Relaxed surfaces of Ba4Sc2Nb10O17F2 (I4/mmm)

Miller indices refer to the conventional cell with roughly a = 4.2 Å, c = 55.2 Å. A slab's termination, or an adsorbate's site, needn't be the most stable one. Unless it was free, the lattice is the bulk crystal's, which may come from another functional.

A (001) slab (4 Ba, 2 F, 10 Nb, 17 O and 2 Sc atoms), relaxed in r2SCAN:
35
Lattice="4.1938 0 0 0 4.1938 0 0 0 41.2781" pbc="T T F"
F 0 0 7.976
Ba 2.097 2.097 8.459
O 2.097 0 10.07
O 0 2.097 10.07
Sc 0 0 10.298
O 0 0 12.299
Ba 2.097 2.097 12.268
O 2.097 0 14.296
O 0 2.097 14.296
Nb 0 0 14.399
Nb 2.097 0 16.382
Nb 0 2.097 16.382
O 2.097 2.097 16.476
O 2.097 0 18.527
O 0 2.097 18.527
Nb 0 0 18.56
Nb 2.097 0 20.639
Nb 0 2.097 20.639
O 2.097 2.097 20.639
Nb 0 0 22.718
O 2.097 0 22.751
O 0 2.097 22.751
O 2.097 2.097 24.803
Nb 2.097 0 24.896
Nb 0 2.097 24.896
Nb 0 0 26.879
O 2.097 0 26.983
O 0 2.097 26.983
O 0 0 28.979
Ba 2.097 2.097 29.01
Sc 0 0 30.981
O 2.097 0 31.208
O 0 2.097 31.208
Ba 2.097 2.097 32.819
F 0 0 33.302

A (100) slab (20 Ba, 10 F, 50 Nb, 85 O and 10 Sc atoms), relaxed in r2SCAN:
175
Lattice="4.1938 0 0 0 55.3503 0 0 0 24.1876" pbc="T T F"
O 0 25.594 7.515
O 0 29.757 7.515
O 0 21.449 7.739
O 0 33.901 7.739
O 2.097 0 7.895
O 0 2.081 7.903
O 2.097 4.192 7.894
O 0 6.26 7.941
O 0 10.541 7.912
Nb 2.097 25.589 7.925
Nb 0 27.675 7.937
Nb 2.097 29.761 7.925
O 0 44.81 7.912
O 0 49.09 7.941
O 2.097 51.158 7.894
O 0 53.269 7.903
Nb 0 0 7.991
Nb 0 4.217 8.004
Ba 2.097 12.048 7.966
O 0 17.124 7.955
Sc 2.097 17.467 8.041
Nb 2.097 21.465 8.008
Nb 0 23.496 7.97
Nb 0 31.854 7.97
Nb 2.097 33.885 8.008
Sc 2.097 37.883 8.041
O 0 38.227 7.955
Ba 2.097 43.302 7.966
Nb 0 51.134 8.004
Ba 2.097 8.196 8.112
O 2.097 19.433 8.078
O 2.097 35.918 8.078
Ba 2.097 47.155 8.112
F 2.097 14.591 8.471
F 2.097 40.76 8.471
Nb 2.097 0 9.933
Nb 0 2.065 9.928
Nb 2.097 4.202 9.94
O 0 8.27 9.93
Nb 2.097 23.473 9.936
Nb 2.097 27.675 9.911
Nb 2.097 31.877 9.936
O 0 47.08 9.93
Nb 2.097 51.148 9.94
Nb 0 53.286 9.928
O 2.097 2.089 10.046
Nb 0 6.148 9.984
O 2.097 6.296 10.034
Sc 0 10.268 9.991
O 2.097 10.457 9.989
Ba 0 15.415 9.957
O 2.097 17.219 9.997
Ba 0 19.282 10.001
O 2.097 21.382 9.98
O 0 23.562 9.992
O 2.097 25.585 9.964
O 0 27.675 9.975
O 2.097 29.766 9.964
O 0 31.788 9.992
O 2.097 33.968 9.98
Ba 0 36.068 10.001
O 2.097 38.132 9.997
Ba 0 39.935 9.957
O 2.097 44.893 9.989
Sc 0 45.082 9.991
O 2.097 49.054 10.034
Nb 0 49.203 9.984
O 2.097 53.261 10.046
F 0 12.597 10.081
F 0 42.754 10.081
Nb 0 0 12.094
O 2.097 0 12.094
O 0 2.09 12.094
O 2.097 4.13 12.094
Nb 0 4.202 12.094
O 0 6.294 12.094
Ba 2.097 8.3 12.094
O 0 10.451 12.094
Ba 2.097 12.151 12.094
F 2.097 14.957 12.094
O 0 17.157 12.094
Sc 2.097 17.372 12.094
O 2.097 19.386 12.094
O 0 21.365 12.094
Nb 2.097 21.471 12.094
Nb 0 23.441 12.094
O 0 25.566 12.094
Nb 2.097 25.603 12.094
Nb 0 27.675 12.094
Nb 2.097 29.747 12.094
O 0 29.784 12.094
Nb 0 31.91 12.094
Nb 2.097 33.879 12.094
O 0 33.985 12.094
O 2.097 35.965 12.094
Sc 2.097 37.978 12.094
O 0 38.194 12.094
F 2.097 40.393 12.094
Ba 2.097 43.199 12.094
O 0 44.899 12.094
Ba 2.097 47.05 12.094
O 0 49.056 12.094
Nb 0 51.148 12.094
O 2.097 51.221 12.094
O 0 53.261 12.094
O 2.097 2.089 14.142
F 0 12.597 14.106
F 0 42.754 14.106
O 2.097 53.261 14.142
Nb 2.097 4.202 14.248
Nb 0 6.148 14.203
O 2.097 6.296 14.153
Sc 0 10.268 14.197
O 2.097 10.457 14.199
Ba 0 15.415 14.231
O 2.097 17.219 14.19
Ba 0 19.282 14.186
O 2.097 21.382 14.208
O 0 23.562 14.195
O 2.097 25.585 14.223
O 0 27.675 14.212
O 2.097 29.766 14.223
O 0 31.788 14.195
O 2.097 33.968 14.208
Ba 0 36.068 14.186
O 2.097 38.132 14.19
Ba 0 39.935 14.231
O 2.097 44.893 14.199
Sc 0 45.082 14.197
O 2.097 49.054 14.153
Nb 0 49.203 14.203
Nb 2.097 51.148 14.248
Nb 2.097 0 14.254
Nb 0 2.065 14.26
O 0 8.27 14.257
Nb 2.097 23.473 14.252
Nb 2.097 27.675 14.276
Nb 2.097 31.877 14.252
O 0 47.08 14.257
Nb 0 53.286 14.26
F 2.097 14.591 15.716
F 2.097 40.76 15.716
Ba 2.097 8.196 16.076
Sc 2.097 17.467 16.146
O 2.097 19.433 16.11
O 2.097 35.918 16.11
Sc 2.097 37.883 16.146
Ba 2.097 47.155 16.076
Nb 0 0 16.197
Nb 0 4.217 16.183
O 0 6.26 16.247
Ba 2.097 12.048 16.222
O 0 17.124 16.233
Nb 2.097 21.465 16.179
Nb 0 23.496 16.218
Nb 0 31.854 16.218
Nb 2.097 33.885 16.179
O 0 38.227 16.233
Ba 2.097 43.302 16.222
O 0 49.09 16.247
Nb 0 51.134 16.183
O 2.097 0 16.292
O 0 2.081 16.284
O 2.097 4.192 16.293
O 0 10.541 16.275
Nb 2.097 25.589 16.262
Nb 0 27.675 16.25
Nb 2.097 29.761 16.262
O 0 44.81 16.275
O 2.097 51.158 16.293
O 0 53.269 16.284
O 0 21.449 16.449
O 0 33.901 16.449
O 0 25.594 16.673
O 0 29.757 16.673

A (101) slab (12 Ba, 6 F, 30 Nb, 51 O and 6 Sc atoms), relaxed in r2SCAN with the first 38 atoms held:
105
Lattice="4.1938 0 0 -2.0969 27.7545 0 0 0 28.1815" pbc="T T F"
F 2.097 14.418 11.918
O 0 16.582 12.082
Sc 2.097 16.822 12.1
O 2.097 18.805 12.25
O 0 20.796 12.401
Nb 2.097 20.9 12.409
Nb 0 22.874 12.559
O 0 25.014 12.721
Nb 2.097 25.05 12.723
Nb 0 27.121 12.88
Nb 0 1.437 13.037
O 2.097 1.473 13.04
Nb 2.097 3.613 13.202
Nb 0 5.587 13.352
O 2.097 5.691 13.36
O 0 7.682 13.51
Sc 0 9.665 13.661
O 2.097 9.905 13.679
F 0 12.069 13.843
Ba 0 14.801 14.05
O 2.097 16.423 14.173
Ba 0 18.604 14.338
O 2.097 20.637 14.492
Nb 2.097 22.716 14.649
O 0 22.815 14.657
O 2.097 24.856 14.812
O 0 26.962 14.971
Nb 2.097 26.962 14.971
O 0 1.314 15.131
O 2.097 3.355 15.285
Nb 0 3.455 15.293
O 0 5.533 15.45
Ba 2.097 7.566 15.605
O 0 9.747 15.77
Ba 2.097 11.369 15.893
F 2.097 14.101 16.1
O 0 16.265 16.264
Sc 2.097 16.505 16.282
O 0 16.786 7.931
Sc 2.097 17.262 8.05
O 0 21.218 8.075
O 0 25.38 8.147
O 2.097 19.158 8.307
Nb 2.097 21.264 8.316
Nb 0 23.254 8.434
O 2.097 1.799 8.458
Nb 2.097 25.346 8.558
Nb 0 27.437 8.717
Nb 0 1.768 8.874
O 2.097 5.924 8.998
Nb 2.097 3.86 9.067
Nb 0 5.903 9.258
O 0 7.912 9.483
Sc 0 9.915 9.605
O 2.097 10.157 9.567
Ba 0 15.038 9.924
O 2.097 16.651 9.948
F 0 12.369 10.025
Ba 0 18.976 10.154
O 2.097 20.99 10.292
Nb 2.097 23.074 10.384
O 0 23.165 10.461
O 2.097 25.189 10.588
Nb 2.097 27.289 10.664
O 0 27.28 10.756
O 0 1.619 10.905
Nb 0 3.744 11.018
O 2.097 3.646 11.082
O 0 5.819 11.234
Ba 2.097 7.921 11.385
O 0 9.959 11.586
Ba 2.097 11.705 11.659
O 2.097 18.521 16.393
O 0 20.499 16.546
Nb 2.097 20.618 16.614
Nb 0 22.574 16.818
O 0 24.709 16.853
Nb 2.097 24.719 16.997
O 2.097 1.144 17.171
Nb 0 26.793 17.155
Nb 0 1.115 17.311
Nb 2.097 3.255 17.457
O 2.097 5.349 17.51
Nb 0 5.209 17.553
O 0 7.323 17.741
Sc 0 9.329 17.844
O 2.097 9.483 17.858
F 0 11.651 17.987
O 2.097 16.338 18.329
Ba 0 18.336 18.305
Ba 0 14.557 18.355
O 2.097 20.381 18.63
Nb 2.097 22.409 18.731
O 0 22.44 18.846
O 2.097 24.559 19.003
Nb 2.097 26.643 19.068
O 0 26.641 19.173
O 0 0.969 19.32
Nb 0 3.117 19.374
O 2.097 3.085 19.486
O 0 5.153 19.59
Ba 2.097 7.128 19.556
F 2.097 13.402 19.617
O 0 9.387 19.936
Ba 2.097 10.909 19.995

A (101) slab (12 Ba, 6 F, 30 Nb, 51 O and 6 Sc atoms), relaxed in r2SCAN with the first 38 atoms held:
105
Lattice="4.1938 0 0 -2.0969 27.7545 0 0 0 28.1802" pbc="T T F"
Ba 0 15.118 11.794
O 2.097 16.74 11.917
Ba 0 18.921 12.082
O 2.097 20.954 12.236
Nb 2.097 23.033 12.393
O 0 23.132 12.401
O 2.097 25.173 12.555
O 0 27.279 12.715
Nb 2.097 27.279 12.715
O 0 1.631 12.875
O 2.097 3.672 13.029
Nb 0 3.771 13.037
O 0 5.85 13.194
Ba 2.097 7.883 13.348
O 0 10.064 13.514
Ba 2.097 11.686 13.637
F 2.097 14.418 13.844
O 0 16.582 14.007
Sc 2.097 16.822 14.026
O 2.097 18.805 14.176
O 0 20.796 14.327
Nb 2.097 20.9 14.335
Nb 0 22.874 14.484
O 0 25.014 14.646
Nb 2.097 25.05 14.649
Nb 0 27.121 14.806
Nb 0 1.437 14.963
O 2.097 1.473 14.966
Nb 2.097 3.613 15.128
Nb 0 5.587 15.277
O 2.097 5.691 15.285
O 0 7.682 15.436
Sc 0 9.665 15.586
O 2.097 9.905 15.605
F 0 12.069 15.768
Ba 0 14.801 15.975
O 2.097 16.423 16.098
Ba 0 18.604 16.264
O 2.097 21.312 8.101
Ba 0 19.489 8.152
O 0 23.379 8.203
Nb 2.097 23.371 8.323
O 2.097 25.502 8.367
O 0 27.593 8.511
Nb 2.097 27.589 8.619
O 0 1.924 8.682
O 2.097 4.043 8.836
Nb 0 4.054 8.953
O 0 6.108 9.043
O 0 10.475 9.345
Ba 2.097 8.026 9.363
Ba 2.097 11.948 9.519
O 0 17.027 9.705
O 2.097 19.056 9.816
F 2.097 14.748 9.963
Sc 2.097 17.027 9.961
Nb 2.097 21.269 10.14
O 0 21.117 10.188
Nb 0 23.221 10.237
Nb 2.097 25.367 10.378
O 0 25.332 10.513
Nb 0 27.442 10.532
Nb 0 1.762 10.691
O 2.097 1.773 10.831
Nb 2.097 3.907 10.869
Nb 0 5.85 11.065
O 2.097 5.99 11.127
O 0 7.999 11.159
Sc 0 9.986 11.387
O 2.097 10.188 11.384
F 0 12.384 11.584
O 2.097 20.701 16.458
O 0 22.861 16.598
Nb 2.097 22.77 16.667
O 2.097 24.893 16.78
O 0 26.97 16.929
Nb 2.097 26.966 17.017
O 0 1.304 17.095
O 2.097 3.331 17.228
Nb 0 3.421 17.308
O 0 5.504 17.409
Ba 2.097 7.65 17.583
O 0 9.61 17.664
F 2.097 14.004 17.748
Ba 2.097 11.425 17.879
O 0 16.307 18.072
O 2.097 18.689 18.179
Sc 2.097 16.608 18.284
Nb 2.097 20.616 18.439
Nb 0 22.687 18.613
O 0 20.64 18.757
Nb 2.097 24.731 18.82
Nb 0 26.826 18.965
Nb 0 1.153 19.131
Nb 2.097 3.235 19.25
O 0 24.726 19.266
Nb 0 5.314 19.372
O 0 7.289 19.465
O 2.097 1.113 19.565
Sc 0 9.356 19.631
F 0 11.635 19.612
O 2.097 5.254 19.662
O 2.097 9.486 19.69
Ba 0 14.563 20.042
O 2.097 15.763 20.059

A (102) slab (20 Ba, 10 F, 50 Nb, 85 O and 10 Sc atoms), relaxed in r2SCAN with the first 74 atoms held:
175
Lattice="4.1938 0 0 0 55.9822 0 0 0 27.9143" pbc="T T F"
O 0 24.96 11.895
Nb 2.097 24.995 11.9
O 0 52.951 11.895
F 0 11.967 12.046
Ba 0 39.421 11.965
Nb 0 27.049 12.211
Nb 0 55.04 12.211
O 2.097 55.04 12.211
F 0 42.13 12.376
O 0 1.146 12.528
Ba 0 14.676 12.457
O 0 29.137 12.528
Nb 2.097 29.102 12.522
O 2.097 16.285 12.701
O 2.097 44.276 12.701
Sc 0 44.513 12.737
O 2.097 3.17 12.834
Nb 0 3.268 12.849
Nb 0 31.259 12.849
Ba 0 18.447 13.028
O 0 46.48 13.035
Nb 2.097 33.217 13.146
O 0 5.329 13.161
O 0 33.32 13.161
O 2.097 20.463 13.334
O 2.097 48.454 13.334
Nb 0 48.558 13.35
Ba 2.097 7.345 13.467
O 2.097 35.294 13.46
Nb 2.097 22.524 13.646
Nb 2.097 50.515 13.646
O 0 22.622 13.661
O 0 9.507 13.795
Sc 2.097 37.261 13.759
O 0 37.498 13.795
Ba 2.097 11.116 14.038
O 2.097 24.646 13.968
O 2.097 52.637 13.968
Nb 0 52.672 13.973
F 2.097 39.644 14.12
O 0 26.734 14.284
Nb 2.097 26.734 14.284
Nb 2.097 54.726 14.284
F 2.097 13.825 14.449
Ba 2.097 42.353 14.53
Nb 0 0.796 14.595
O 2.097 0.832 14.601
O 2.097 28.823 14.601
O 0 15.97 14.774
Sc 2.097 16.208 14.81
O 0 43.962 14.774
Nb 2.097 2.954 14.922
O 0 30.847 14.907
Nb 2.097 30.945 14.922
O 2.097 18.175 15.108
Ba 2.097 46.124 15.102
Nb 0 4.911 15.219
O 2.097 5.015 15.235
O 2.097 33.006 15.235
O 0 20.149 15.407
Nb 2.097 20.252 15.423
O 0 48.14 15.407
O 0 6.989 15.534
Ba 0 35.022 15.54
Nb 0 22.209 15.719
Nb 0 50.201 15.719
O 2.097 50.299 15.734
Sc 0 8.955 15.832
O 2.097 9.193 15.868
O 2.097 37.184 15.868
O 0 24.332 16.041
Nb 2.097 24.367 16.046
O 0 52.323 16.041
Ba 0 38.793 16.112
Ba 0 15.468 8.384
O 2.097 44.846 8.549
F 0 12.917 8.611
O 2.097 16.931 8.569
Sc 0 45.295 8.719
O 2.097 49.229 9.04
Ba 0 19.224 9.121
O 0 47.167 9.114
O 2.097 21.158 9.24
Nb 0 49.242 9.306
O 0 23.209 9.508
O 2.097 53.358 9.483
Ba 2.097 8.064 9.606
Nb 2.097 23.184 9.625
Nb 2.097 51.219 9.585
O 0 9.9 9.653
Ba 2.097 11.775 9.787
O 2.097 25.297 9.88
Nb 0 53.282 9.884
O 2.097 1.485 10.148
O 0 27.358 10.187
Nb 2.097 55.351 10.208
Nb 2.097 27.359 10.28
F 2.097 14.496 10.358
Nb 0 1.429 10.515
O 2.097 29.413 10.508
Ba 2.097 42.949 10.456
O 0 16.682 10.629
O 0 44.58 10.583
Sc 2.097 16.861 10.669
F 2.097 40.464 10.665
Nb 2.097 3.497 10.826
O 0 31.514 10.814
O 2.097 5.585 10.858
O 2.097 18.843 10.911
Nb 2.097 31.544 10.919
Ba 2.097 46.801 10.963
Nb 0 5.38 11.118
O 2.097 33.547 11.132
O 0 48.803 11.246
O 0 20.793 11.297
Nb 2.097 20.946 11.271
O 0 7.548 11.364
Nb 0 22.881 11.52
Nb 0 50.874 11.52
Ba 0 35.633 11.582
O 2.097 50.958 11.593
Sc 0 9.582 11.675
O 2.097 9.762 11.702
O 2.097 37.577 11.763
F 0 11.262 16.18
F 0 41.544 16.209
Nb 0 26.383 16.426
Nb 0 54.394 16.423
O 2.097 54.405 16.379
O 0 28.475 16.607
O 0 0.491 16.705
Nb 2.097 28.482 16.718
Sc 0 43.918 16.75
Ba 0 14.165 16.769
O 2.097 15.9 16.845
O 2.097 43.735 16.762
O 2.097 2.498 16.979
Ba 0 17.888 16.993
Nb 0 30.583 17.045
O 0 45.94 16.989
Nb 0 2.581 17.053
O 0 32.651 17.239
O 0 4.654 17.323
O 2.097 19.888 17.433
Nb 2.097 32.643 17.394
O 2.097 34.685 17.374
Nb 0 47.91 17.369
Ba 2.097 6.647 17.625
Nb 2.097 21.894 17.641
O 2.097 47.875 17.6
Nb 2.097 49.938 17.712
O 0 21.931 17.752
Sc 2.097 36.529 17.777
O 0 36.994 17.931
O 0 8.877 17.992
F 2.097 13.004 17.981
Ba 2.097 10.502 18.127
O 2.097 24.003 18.061
Nb 0 52.013 18.053
Nb 2.097 26.037 18.306
O 0 26.056 18.418
Nb 2.097 54.076 18.384
O 2.097 51.95 18.454
Nb 0 0.177 18.713
O 2.097 28.068 18.741
Nb 2.097 30.115 18.95
Nb 2.097 2.238 18.988
O 0 30.123 19.02
O 2.097 0.096 19.105
O 2.097 32.084 19.194
Nb 0 4.209 19.267
O 2.097 4.23 19.524
O 0 6.29 19.458
Sc 0 8.159 19.857
O 2.097 8.61 20.021

A (102) slab (20 Ba, 10 F, 50 Nb, 85 O and 10 Sc atoms), relaxed in r2SCAN with the first 77 atoms held:
175
Lattice="4.1938 0 0 0 55.9822 0 0 0 28.0662" pbc="T T F"
Sc 0 8.955 11.837
O 2.097 9.193 11.873
O 2.097 37.184 11.873
O 0 24.332 12.046
O 0 52.323 12.046
Nb 2.097 24.367 12.052
Ba 0 38.793 12.117
F 0 11.339 12.198
Nb 0 26.42 12.363
Nb 0 54.411 12.363
O 2.097 54.411 12.363
F 0 41.502 12.528
Ba 0 14.048 12.609
O 0 0.518 12.68
O 0 28.509 12.68
Nb 2.097 28.473 12.674
O 2.097 15.656 12.853
O 2.097 43.647 12.853
Sc 0 43.885 12.889
O 2.097 2.542 12.986
Nb 0 2.64 13.001
Nb 0 30.631 13.001
Ba 0 17.818 13.18
O 0 45.852 13.187
O 0 4.701 13.313
Nb 2.097 32.588 13.298
O 0 32.692 13.313
O 2.097 19.834 13.486
O 2.097 47.826 13.486
Nb 0 47.929 13.502
Ba 2.097 6.717 13.619
O 2.097 34.666 13.612
Nb 2.097 21.895 13.798
O 0 21.994 13.813
Nb 2.097 49.886 13.798
O 0 8.879 13.947
Sc 2.097 36.632 13.91
O 0 36.87 13.947
O 2.097 24.017 14.12
Nb 0 52.044 14.125
O 2.097 52.008 14.12
Ba 2.097 10.488 14.19
F 2.097 39.016 14.272
O 0 26.106 14.436
Nb 2.097 26.106 14.436
Nb 2.097 54.097 14.436
F 2.097 13.197 14.601
Nb 0 0.168 14.747
Ba 2.097 41.725 14.682
O 2.097 0.204 14.753
O 2.097 28.195 14.753
O 0 15.342 14.926
O 0 43.333 14.926
Sc 2.097 15.58 14.962
Nb 2.097 2.326 15.074
O 0 30.219 15.059
Nb 2.097 30.317 15.074
O 2.097 17.547 15.26
Ba 2.097 45.495 15.254
Nb 0 4.283 15.371
O 2.097 4.387 15.387
O 2.097 32.378 15.387
O 0 19.52 15.559
Nb 2.097 19.624 15.575
O 0 47.511 15.559
O 0 6.36 15.686
Ba 0 34.394 15.692
Nb 0 21.581 15.871
Nb 0 49.572 15.871
O 2.097 49.671 15.886
Sc 0 8.327 15.984
O 2.097 8.565 16.02
O 2.097 36.556 16.02
O 0 23.703 16.193
Nb 2.097 23.739 16.198
O 0 51.694 16.193
Ba 0 38.165 16.264
O 0 53.217 7.889
O 2.097 55.19 8.212
Nb 0 55.174 8.288
O 0 1.256 8.539
Ba 0 14.818 8.547
O 2.097 16.335 8.723
O 2.097 44.215 8.697
F 0 12.308 8.752
O 2.097 3.297 8.855
Sc 0 44.655 8.866
Nb 0 3.311 8.968
O 0 5.334 9.229
O 2.097 48.555 9.226
Ba 0 18.543 9.266
O 0 46.525 9.267
O 2.097 20.535 9.387
Nb 0 48.588 9.485
Ba 2.097 7.296 9.672
O 0 22.584 9.659
Nb 0 52.754 9.715
O 0 9.279 9.807
Nb 2.097 22.551 9.774
Nb 2.097 50.547 9.772
O 2.097 52.636 9.842
Ba 2.097 11.056 9.92
O 2.097 24.676 10.034
Nb 2.097 54.762 10.184
O 0 26.734 10.348
Nb 2.097 26.721 10.445
Nb 0 0.87 10.534
F 2.097 13.929 10.495
Ba 2.097 42.316 10.602
O 2.097 0.84 10.665
O 2.097 28.797 10.674
O 0 43.963 10.738
O 0 16.082 10.789
Sc 2.097 16.227 10.819
F 2.097 39.875 10.751
Nb 2.097 2.973 10.857
O 0 30.9 10.975
O 2.097 18.224 11.063
Nb 2.097 30.915 11.09
Ba 2.097 46.15 11.11
Nb 0 4.908 11.212
O 2.097 5.016 11.299
O 2.097 32.946 11.304
O 0 20.164 11.447
Nb 2.097 20.313 11.407
O 0 48.181 11.413
O 0 6.962 11.592
Nb 0 22.25 11.667
Ba 0 35.005 11.721
Nb 0 50.287 11.702
O 2.097 50.308 11.759
F 0 10.636 16.377
Nb 0 25.788 16.431
F 0 40.879 16.36
O 2.097 53.779 16.538
Nb 0 53.75 16.629
Nb 2.097 27.866 16.759
Ba 0 13.494 16.896
O 2.097 43.095 16.921
Sc 0 43.291 16.903
O 0 55.837 16.864
O 2.097 15.27 16.995
Nb 0 29.93 17.048
O 2.097 1.867 17.142
Ba 0 17.186 17.124
O 0 27.795 17.129
Nb 0 1.948 17.226
O 0 45.304 17.153
Nb 2.097 31.896 17.327
O 0 4.018 17.483
O 2.097 33.987 17.532
Nb 0 47.276 17.521
O 2.097 19.155 17.573
O 0 31.922 17.59
O 2.097 47.239 17.722
Ba 2.097 6.034 17.768
Nb 2.097 21.078 17.849
Sc 2.097 35.841 17.913
Nb 2.097 49.301 17.866
O 0 21.239 17.965
F 2.097 12.379 18.12
O 0 36.295 18.068
O 0 8.236 18.152
Nb 0 51.389 18.212
Ba 2.097 9.868 18.276
O 2.097 51.31 18.613
Nb 2.097 53.442 18.553
Nb 0 55.53 18.879
Nb 2.097 1.606 19.152
O 2.097 55.445 19.284
Nb 0 3.587 19.428
O 0 5.658 19.624
O 2.097 3.602 19.68
Sc 0 7.531 20.016
O 2.097 7.984 20.182

A (103) slab (12 Ba, 6 F, 30 Nb, 51 O and 6 Sc atoms), relaxed in r2SCAN with the first 47 atoms held:
105
Lattice="4.1938 0 0 -2.0969 28.3811 0 0 0 29.7723" pbc="T T F"
O 0 25.128 12.287
Nb 2.097 25.128 12.287
Sc 0 7.283 12.532
O 2.097 16.531 12.484
O 2.097 7.518 12.585
O 2.097 27.188 12.756
O 0 18.477 12.926
Nb 2.097 18.58 12.949
F 0 9.634 13.066
O 2.097 0.803 13.209
Nb 0 0.899 13.231
Nb 0 20.51 13.388
O 0 2.932 13.693
Ba 0 12.305 13.674
O 0 22.603 13.864
Nb 2.097 22.638 13.872
O 2.097 13.892 14.034
Ba 2.097 4.92 14.145
Nb 0 24.663 14.332
Ba 0 16.024 14.519
O 0 7.053 14.63
O 0 26.723 14.8
Nb 2.097 26.688 14.792
Ba 2.097 8.639 14.991
O 2.097 18.013 14.971
Nb 2.097 0.435 15.276
Nb 2.097 20.045 15.433
O 0 20.142 15.455
F 2.097 11.311 15.598
Nb 0 2.365 15.715
O 2.097 2.467 15.738
O 2.097 22.138 15.909
O 0 13.427 16.079
Sc 2.097 13.662 16.132
O 0 4.414 16.181
O 0 24.198 16.377
Nb 2.097 24.198 16.377
Sc 0 6.354 16.621
O 2.097 15.601 16.573
O 2.097 6.588 16.675
O 2.097 26.258 16.845
O 0 17.548 17.016
Nb 2.097 17.65 17.039
F 0 8.704 17.156
O 0 28.254 17.299
Nb 2.097 28.351 17.321
Nb 0 19.58 17.478
O 0 15.227 7.885
Sc 2.097 15.674 8.09
O 2.097 17.508 8.618
O 0 19.564 8.707
Nb 2.097 19.571 8.955
Nb 0 21.517 9.376
O 0 23.659 9.424
Ba 0 13.247 9.65
F 0 10.693 9.669
Nb 2.097 23.558 9.821
O 2.097 14.812 9.891
Nb 0 25.589 10.309
Ba 2.097 5.915 10.353
Ba 0 17.017 10.44
O 0 27.71 10.394
O 0 7.7 10.529
Ba 2.097 9.567 10.796
Nb 2.097 27.607 10.768
O 2.097 18.988 10.867
Nb 2.097 1.274 11.232
Nb 2.097 21.033 11.274
O 2.097 3.358 11.407
O 0 21.113 11.364
F 2.097 12.282 11.529
Nb 0 3.128 11.659
O 2.097 23.089 11.794
O 0 14.4 11.979
O 0 5.274 12.078
Sc 2.097 14.592 12.084
O 0 1.978 17.732
Ba 0 11.469 17.947
O 0 21.68 17.88
Nb 2.097 21.672 18.026
O 2.097 13.225 18.135
Ba 2.097 3.879 18.241
Ba 0 15.162 18.433
Nb 0 23.684 18.502
O 0 6.181 18.765
O 0 25.764 18.819
Nb 2.097 25.747 18.948
Ba 2.097 7.759 19.016
O 2.097 17.142 19.009
F 2.097 10.281 19.086
Nb 2.097 19.124 19.38
Nb 0 27.835 19.428
O 0 19.154 19.485
O 2.097 1.497 19.747
Nb 0 1.458 19.946
O 0 3.505 20.015
O 2.097 21.191 19.985
Nb 2.097 23.223 20.356
O 0 23.216 20.462
Sc 0 5.336 20.573
O 2.097 5.773 20.77
O 2.097 25.206 20.932
Nb 2.097 27.246 21.285
O 0 27.238 21.36
O 0 0.82 21.707
